Relaxed structures: amorphous Si74Y15Ge11 oxide

A learned potential made each cell by melting and quenching, and DFT then relaxed it at 0 K.

A cell of the glass, with its volume free (Ge4O67Si25Y6), relaxed in r2SCAN+rVV10:
102
Lattice="11.3919 0 0 0 11.3919 0 0 0 11.3919" pbc="T T T"
O 10.051 1.699 0.342
O 7.778 3.884 0.479
Ge 6.426 2.75 0.598
O 8.203 8.039 0.634
O 10.175 4.579 0.748
Si 7.174 9.266 0.928
O 5.229 3.802 1.281
O 0.328 8.858 1.302
O 8.041 10.532 1.344
Y 0.091 6.213 1.601
O 7.196 1.59 1.689
O 6.105 8.823 2.026
Y 9.432 2.843 2.124
O 3.605 5.671 2.194
Si 7.902 0.285 2.45
Si 5.047 4.956 2.387
O 6.134 6.185 2.439
O 1.165 4.715 2.489
Si 1.002 9.151 2.809
O 1.716 10.581 2.771
O 9.345 0.705 3.002
O 1.782 7.651 2.952
Si 5.821 7.666 3.079
O 11.251 2.572 3.303
Si 3.07 6.694 3.36
O 10.611 6.483 3.484
O 4.272 7.778 3.511
O 6.953 11.076 3.626
Y 0.124 0.416 3.681
Si 0.941 3.728 3.741
O 7.96 3.252 3.764
O 5.177 4.212 3.859
O 11.215 9.425 3.91
O 2.238 2.931 4.259
O 6.724 8.051 4.36
Ge 6.753 3.916 4.743
O 2.981 5.846 4.735
O 4.542 10.58 4.672
Si 6.073 11.022 4.936
O 0.299 4.595 4.992
Si 11.042 6.095 4.993
O 7.223 5.515 5.263
Y 3.601 3.779 5.585
O 6.212 0.986 5.746
O 0.673 7.129 5.757
O 0.249 0.163 5.908
Si 6.376 8.117 5.937
O 2.376 9.353 5.899
Si 3.452 10.549 5.9
O 2.756 0.635 5.959
O 9.728 6.171 5.958
O 5.84 3.274 6.136
Y 0.107 9.226 6.098
O 6.539 9.86 6.154
Si 8.21 6.076 6.42
O 4.938 7.661 6.369
Y 2.839 7.136 6.592
O 7.646 7.561 6.756
Si 1.4 0.777 6.872
Si 6.288 1.846 7.188
O 1.301 2.375 7.174
O 10.1 3.625 7.285
O 4.305 10.535 7.283
O 3.089 4.897 7.41
O 7.697 2.521 7.673
O 8.041 5.154 7.738
Si 5.851 10.402 7.685
O 10.397 9.584 7.831
O 6.577 0.351 8.091
O 4.888 2.136 8.055
Si 8.683 3.712 8.085
Ge 0.048 3.047 8.229
O 1.582 11.336 8.275
O 2.275 7.539 8.614
O 5.958 9.103 8.572
O 10.684 1.713 9.038
Ge 2.642 4.45 9.04
O 0.873 4.294 9.144
Si 10.066 9.48 9.371
O 8.68 8.636 9.537
Si 4.393 1.899 9.593
O 9.039 3.683 9.666
O 3.249 3.01 9.8
O 3.606 0.496 9.901
Si 2.05 11.388 9.86
Si 2.889 7.181 10.032
Si 5.682 8.481 10.025
O 6.608 7.15 10.133
O 3.279 5.616 10.162
O 11.106 8.507 10.195
O 10.118 10.883 10.2
O 4.179 8.099 10.377
Si 10.746 0.979 10.505
O 8.971 6.087 10.492
Si 8.164 7.457 10.499
O 5.69 2.034 10.598
O 1.935 9.929 10.582
O 1.001 0.883 10.714
Si 9.024 4.559 11.01
O 6.268 9.612 11.027
Si 0.941 8.806 11.171
O 1.793 7.405 11.264

A cell of the glass, with its volume free (Ge4O66Si26Y4), relaxed in r2SCAN+rVV10:
100
Lattice="11.3907 0 0 0 11.3907 0 0 0 11.3907" pbc="T T T"
O 4.983 6.421 0.116
Ge 7.707 0.393 0.151
O 0.876 3.388 0.175
Si 1.178 4.935 0.175
O 3.928 11.352 0.232
O 3.517 2.475 0.319
Y 7.865 3.943 0.272
O 8.335 8.007 0.402
O 4.59 8.941 0.715
O 9.33 2.78 1.29
Si 5 7.529 1.337
O 1.321 5.514 1.709
O 7.78 0.546 1.924
Si 3.223 2.246 1.907
O 7.94 5.73 1.92
Si 7.967 7.413 1.855
O 1.761 1.564 2.142
O 6.415 7.743 2.086
O 10.731 0.674 2.314
Ge 9.165 1.488 2.448
O 6.774 3.536 2.368
O 4.011 7.003 2.464
O 4.399 1.48 2.638
O 3.174 3.757 2.589
Si 1.97 4.781 2.984
Si 0.758 0.784 3.126
O 8.889 7.856 3.059
Si 7.332 4.794 3.178
O 1.379 10.754 3.477
O 11.279 8.642 3.639
O 0.792 4.004 3.781
O 2.55 8.503 3.917
Si 3.404 7.159 3.958
O 8.978 1.954 4.105
O 6.104 5.321 4.125
O 2.536 5.801 4.096
Y 5.176 2.616 4.181
Si 1.217 9.346 4.221
O 8.495 4.517 4.257
Si 9.892 8.136 4.325
O 0.503 1.541 4.558
Si 0.499 3.061 5.046
Si 8.968 3.224 5.105
O 4.547 7.258 5.118
O 9.202 9.386 5.11
O 10.176 6.886 5.268
O 3.439 2.427 5.368
O 6.122 1.389 5.594
O 10.46 3.618 5.598
Ge 5.73 6.117 5.676
O 1.113 9.501 5.834
O 8.437 0.238 6.254
O 8.096 2.847 6.4
O 1.357 3.463 6.376
O 1.91 6.956 6.422
Y 0.078 5.787 6.532
Si 8.666 10.062 6.467
Si 7.343 1.378 6.593
O 5.174 4.723 6.58
O 7.02 6.81 6.628
Si 2.686 2.505 6.747
O 7.261 9.395 6.945
Si 1.613 8.423 6.958
O 2.148 1.061 7.306
Si 6.777 8.058 7.687
O 2.819 9.169 7.747
O 9.719 9.872 7.659
O 3.478 3.309 7.932
O 5.185 8.032 7.917
O 0.299 8.129 7.917
Si 4.772 4.261 8.094
O 6.944 1.166 8.176
O 10.483 5.343 8.302
Ge 1.064 0.685 8.638
Si 10.813 9.286 8.661
O 11.148 1.758 8.807
Si 3.966 8.685 8.755
O 6.003 3.496 8.862
O 0.502 10.434 9.033
O 4.512 5.493 9.073
O 7.526 7.926 9.129
Si 6.137 1.941 9.321
O 4.655 1.363 9.561
O 4.598 9.887 9.608
Si 10.16 5.149 9.83
O 3.318 7.626 9.798
O 10.02 8.518 9.865
O 2.02 0.972 10.117
Si 8.69 7.682 10.238
O 9.57 3.704 10.29
O 8.831 6.047 10.307
Si 3.822 6.195 10.346
Si 3.498 1.219 10.696
O 6.955 1.957 10.778
O 11.357 5.706 10.795
O 9.272 0.322 10.913
Y 10.821 1.953 10.934
O 2.593 5.331 10.859
Si 4.931 10.191 11.164
O 6.507 10.574 11.213

A cell of the glass, with its volume free (Ge3O65Si25Y6), relaxed in r2SCAN+rVV10:
99
Lattice="11.2656 0 0 0 11.2656 0 0 0 11.2656" pbc="T T T"
Ge 6.128 4.682 0.019
Si 8.648 9.514 0.008
O 5.471 0.012 0.208
O 11.172 5.418 0.317
O 3.285 1.317 0.586
Si 1.749 1.762 0.736
O 1.561 3.367 0.745
O 1.666 9.579 0.838
O 7.526 4.525 0.967
O 4.705 4.949 1.018
Si 4.467 0.482 1.37
Si 0.756 4.588 1.421
Y 9.268 5.637 1.566
O 8.637 10.035 1.56
O 1.099 1.134 2.039
O 1.8 5.678 1.992
O 3.794 10.482 2.127
Si 2.442 9.584 2.216
O 5.321 1.334 2.41
O 10.856 4.108 2.451
Si 4.471 4.559 2.548
O 9.562 7.505 2.588
O 2.888 8.084 2.629
O 3.432 3.328 2.764
Ge 8.805 9.001 2.952
Si 2.536 6.599 3.078
O 5.862 4.036 3.271
O 3.938 5.829 3.391
O 1.503 10.205 3.426
Si 1.062 0.493 3.522
O 7.156 8.605 3.468
O 8.467 4.591 3.572
O 10.955 0.974 4.118
Y 9.893 2.809 4.057
Si 2.936 2.812 4.207
Si 7.01 4.799 4.155
O 2.357 1.276 4.253
Y 6.022 1.796 4.271
O 9.282 9.991 4.332
O 1.588 6.664 4.385
O 6.488 6.27 4.464
O 8.185 1.243 4.606
O 1.728 3.817 4.623
Si 6.841 7.799 4.808
O 5.017 0.024 5.166
O 4.151 2.617 5.247
Si 8.669 11.114 5.334
O 6.898 3.899 5.545
O 5.604 8.563 5.523
O 10.733 3.331 5.934
O 8.067 7.735 5.891
Si 1.792 6.625 5.961
Si 5.726 10.107 6.013
Si 0.94 3.859 6.058
O 7.3 10.526 6.112
O 3.354 6.381 6.287
O 1.297 11.218 6.322
Y 3.258 0.717 6.387
O 9.763 0.143 6.496
O 1.184 7.969 6.595
O 0.965 5.382 6.661
O 2.023 3.007 6.983
Si 6.907 4.532 7.06
O 8.243 5.434 7.217
Si 11.214 11.192 7.167
O 5.629 5.498 7.282
Si 8.475 7.054 7.282
O 4.648 10.109 7.276
O 10.072 7.213 7.537
Si 4.19 6.145 7.651
Si 0.14 8.148 7.811
O 11.09 9.729 7.947
O 4.275 2.395 8.014
O 6.974 3.253 8.032
Si 2.98 3.38 8.269
O 0.167 0.966 8.405
O 4.251 7.572 8.386
O 3.388 4.933 8.467
O 7.659 7.628 8.555
Si 4.206 9.2 8.637
O 6.138 0.717 9.003
Ge 5.795 2.393 8.978
O 2.8 9.802 9.055
O 0.678 7.587 9.213
O 2.14 2.699 9.437
O 10.927 3.425 9.363
Si 0.572 2.134 9.452
Y 10.836 5.581 9.486
O 5.479 9.482 9.606
Si 7.633 6.979 10.07
O 6.276 6.061 10.185
Y 0.872 9.815 10.234
Si 6.219 10.811 10.156
O 8.934 6.05 10.294
O 7.783 10.589 10.405
O 5.543 3.225 10.456
O 10.099 9.348 10.68
O 0.773 1.173 10.795
O 7.727 8.124 11.217

A cell of the glass, with its volume free (Ge4O64Si25Y4), relaxed in r2SCAN+rVV10:
97
Lattice="11.3582 0 0 0 11.3582 0 0 0 11.3582" pbc="T T T"
Si 0.31 7.478 0.352
O 10.955 8.927 0.481
O 5.205 5.255 0.811
O 8.115 6.221 0.994
O 2.483 1.169 1.116
O 9.826 2.356 1.058
Si 5.562 1.583 1.549
O 2.969 9.364 1.508
O 0.685 6.904 1.809
Ge 3.093 11.068 1.837
O 4.784 0.202 2.019
O 4.728 2.946 2.057
Si 5.323 4.484 2.192
O 6.96 1.521 2.271
Si 10.397 3.08 2.412
O 0.647 3.161 2.41
O 9.606 4.533 2.398
Si 8.262 5.402 2.423
O 6.863 4.614 2.733
Y 2.486 2.441 3.216
Si 0.924 7.295 3.337
O 4.261 4.999 3.362
O 2.196 11.246 3.389
O 8.525 6.564 3.523
O 0.804 8.895 3.5
O 9.844 2.421 3.787
O 2.386 6.788 3.83
O 10.951 11.255 3.827
Y 6.713 0.436 4.093
Si 0.923 10.4 4.059
Si 3.839 6.295 4.223
O 11.204 6.445 4.175
O 4.981 7.412 4.193
O 6.002 9.819 4.228
O 4.502 1.597 4.445
Si 9.667 6.486 4.659
Ge 10.074 1.051 4.846
Si 5.098 8.825 5.021
O 8.525 0.429 5.198
O 1.762 2.836 5.176
O 3.564 9.274 5.335
O 9.321 5.181 5.579
O 9.588 7.83 5.57
O 1.216 10.33 5.644
O 3.747 5.799 5.829
Si 4.425 1.304 5.998
O 11.061 1.524 6.244
O 5.905 0.581 6.315
Si 2.653 10.161 6.343
Si 0.781 2.735 6.439
O 3.334 0.259 6.539
O 5.622 8.494 6.548
O 11.28 4.053 6.848
O 4.333 2.664 6.926
Si 9.934 4.872 7.065
O 7.718 7.021 7.129
Si 9.287 7.533 7.128
Ge 4.25 5.803 7.425
O 7.66 2.112 7.453
Si 6.863 0.733 7.629
O 10.253 6.356 7.676
Si 6.477 7.829 7.709
O 1.774 2.697 7.785
O 2.414 9.401 7.754
O 9.383 8.873 7.964
O 7.877 10.922 7.97
Si 3.281 3.052 8.094
O 8.833 4.238 8.067
O 3.427 4.697 8.38
O 5.416 6.656 8.352
Si 8.009 3.035 8.74
O 1.52 0.366 8.751
O 5.818 0.875 8.871
O 6.895 8.798 8.941
Si 8.325 9.672 8.869
Si 1.667 10.177 9.003
O 6.483 3.383 9.379
O 0.242 9.488 9.399
O 3.848 2.487 9.522
Si 5.454 2.148 9.796
O 8.826 2.159 9.836
O 8.081 6.615 9.906
O 11.326 3.047 10.321
O 9.071 9.979 10.254
O 2.708 10.083 10.283
Y 1.33 1.468 10.566
Si 10.685 10.04 10.664
Si 9.851 2.924 10.893
O 9.076 4.364 10.895
Y 6.158 6.647 10.917
O 1.748 7.52 10.931
O 4.599 8.015 10.912
Si 9.07 5.957 10.962
O 10.587 6.491 11.029
O 11.161 0.113 11.128
Ge 3.06 8.659 11.231
O 5.593 1.717 11.309

A cell of the glass, with its volume free (Ge4O67Si25Y6), relaxed in r2SCAN+rVV10:
102
Lattice="11.1495 0 0 0 11.1495 0 0 0 11.1495" pbc="T T T"
Si 10.121 6.418 0.048
Y 1.277 3.877 0.554
O 3.923 3.418 0.809
Y 5.759 10.505 0.835
O 6.4 8.263 0.851
O 4.005 0.907 1.149
Si 0.15 10.605 1.144
Y 4.266 7.394 1.281
Si 8.783 1.059 1.396
O 2.314 5.615 1.501
O 10.753 6.531 1.522
O 1.683 10.751 1.633
O 10.412 0.84 1.693
O 1.666 2.172 1.837
O 5.152 5.599 1.89
Si 2.63 0.886 2.021
O 10.573 9.424 2.024
Si 4.62 4.13 2.144
O 8.105 10.81 2.055
O 10.886 4.064 2.255
O 8.298 2.252 2.396
O 5.82 3.098 2.486
O 4.856 9.64 2.644
Si 10.851 5.584 2.823
Si 2.508 5.543 3.092
Ge 9.327 9.932 3.12
O 3.472 4.244 3.346
Si 7.15 2.923 3.389
Y 11.075 2.287 3.484
O 3.03 0.775 3.579
O 3.295 6.932 3.555
O 9.594 6.024 3.682
O 1.035 5.672 3.772
O 7.669 4.348 3.906
O 8.746 8.598 3.998
Si 5.061 9.752 4.255
O 10.122 11.033 4.258
O 6.742 2.062 4.655
Si 8.536 5.41 4.716
O 6.279 8.764 4.684
O 1.534 2.618 4.783
Si 2.759 1.622 4.955
O 9.582 2.222 5.048
O 3.747 9.101 4.96
O 5.37 11.137 4.991
Si 3.436 7.542 5.08
Si 7.691 8.222 5.184
O 7.639 6.615 5.29
O 4.167 2.207 5.496
Si 9.534 0.742 5.573
Si 5.616 1.457 5.665
O 4.59 6.688 5.845
O 2.035 7.397 5.844
O 9.432 4.785 5.913
O 8.132 0.076 6.014
O 2.239 0.449 5.984
O 8.157 8.799 6.634
O 10.736 7.353 6.722
O 10.668 0.506 6.775
Si 1.077 11.139 6.942
Si 1.071 7.965 6.999
O 0.952 9.556 6.969
Ge 10.359 5.689 7.055
O 6.126 1.584 7.178
O 0.733 4.897 7.316
Si 7.7 10.242 7.268
Si 4.666 6.377 7.434
O 3.355 5.487 7.742
O 6.137 9.98 7.681
O 5.913 5.434 7.916
O 2.331 3.12 8.202
Si 2.052 4.705 8.217
O 4.709 7.794 8.223
O 1.373 0.583 8.442
O 1.695 7.557 8.418
O 9.349 5.647 8.48
O 8.363 10.978 8.554
O 9.336 2.638 8.7
Si 5.649 8.969 8.876
Y 7.06 1.761 9.087
Si 1.966 1.91 9.207
Y 10.25 0.714 9.375
Ge 9.22 4.19 9.431
O 7.046 8.242 9.41
Ge 5.963 4.79 9.555
O 5.038 3.334 9.721
O 1.773 5.298 9.759
O 7.516 3.996 9.866
Si 1.634 7.012 9.94
O 3.27 1.559 10.042
O 0.719 2.352 10.139
O 5.003 9.737 10.119
O 0.046 7.205 10.298
O 5.957 6.19 10.608
O 11.059 10.468 10.747
O 10.178 4.768 10.833
Si 7.069 7.416 10.807
O 5.897 1.34 10.907
O 2.765 7.588 10.873
O 8.604 1.206 10.977
Si 4.458 2.133 11.014
O 8.586 6.897 11.088

A cell of the glass, with its volume free (Ge4O66Si26Y4), relaxed in r2SCAN+rVV10:
100
Lattice="11.2058 0 0 0 11.2058 0 0 0 11.2058" pbc="T T T"
O 9.25 1.861 0.001
O 7.796 3.902 0.167
O 6.3 6.281 0.322
Si 4.128 9.185 0.258
Y 4.009 5.959 0.447
O 10.927 6.175 0.389
O 6.574 1.674 0.643
Si 0.066 10.863 0.679
Si 4.981 1.988 0.755
O 0.018 3.666 0.834
O 3.345 7.925 0.814
O 9.795 10.142 0.855
O 8.901 7.623 1
Si 10.263 2.392 1.169
O 4.652 3.536 1.206
O 0.043 1.139 1.328
Si 0.178 5.121 1.541
O 5.046 9.844 1.46
O 1.044 10.071 1.725
Si 9.266 8.983 1.87
O 4.435 1.105 1.979
O 1.697 5.463 2.098
Y 6.926 6.935 2.373
O 9.359 2.795 2.462
O 5.073 5.658 2.497
O 7.877 9.154 2.632
O 7.911 5.139 2.717
Si 4.785 10.89 2.684
Si 4.858 4.092 2.804
O 10.484 5.103 2.894
O 10.457 8.679 2.942
Si 9.109 4.244 3.195
Si 0.483 9.704 3.226
O 3.371 4.065 3.521
O 3.432 10.568 3.5
O 5.9 3.248 3.628
Si 2.406 5.356 3.605
O 5.616 8.085 3.759
O 5.971 11.068 3.795
O 3.15 6.755 3.909
O 0.026 11.033 4.055
O 1.534 9.04 4.251
Si 4.374 7.543 4.609
Y 7.322 9.411 4.708
O 8.928 3.824 4.781
O 1.384 5.098 4.834
Si 2.784 9.92 4.821
O 8.373 7.478 4.963
Y 6.07 1.711 5.066
O 3.787 8.826 5.443
O 8.908 10.579 5.406
Ge 10.476 11.179 5.648
O 4.99 6.675 5.83
O 10.6 1.724 5.879
O 2.429 11.022 5.93
O 10.82 6.636 6.017
O 4.352 1.562 6.185
Si 0.718 5.487 6.229
Si 9.233 7.092 6.242
Ge 9.196 4.17 6.435
O 1.888 2.294 6.722
O 11.063 4.06 6.71
Si 2.996 1.074 6.806
O 7.246 1.098 6.784
Si 0.323 2.407 7
O 8.683 5.715 6.968
O 0.12 10.62 7.165
O 6.381 3.454 7.343
Si 5.117 7.213 7.348
O 9.13 8.325 7.294
O 1.679 5.667 7.475
O 5.734 8.7 7.61
O 8.877 3.023 7.66
Si 7.436 2.251 7.834
O 4.047 4.535 7.926
O 6.168 6.13 7.934
O 3.705 7.115 8.13
Si 5.639 4.614 8.19
O 3.063 0.625 8.389
O 0.006 1.87 8.509
Si 2.976 5.68 8.456
Ge 10.985 0.137 8.767
Ge 9.06 9.027 8.878
O 9.35 10.749 8.959
Si 5.943 9.33 9.127
O 5.424 10.869 9.12
O 7.336 1.986 9.411
O 7.467 9.038 9.544
Si 4.006 0.299 9.665
O 6.036 4.491 9.755
O 10.132 8.054 9.882
O 2.728 5.488 10.003
O 8.536 5.99 10.177
O 5.105 8.567 10.282
O 0.518 10.908 10.312
O 4.285 1.656 10.529
Si 7.173 5.229 10.697
O 3.354 10.411 10.687
Si 7.73 2.34 10.936
Si 9.648 6.91 10.926
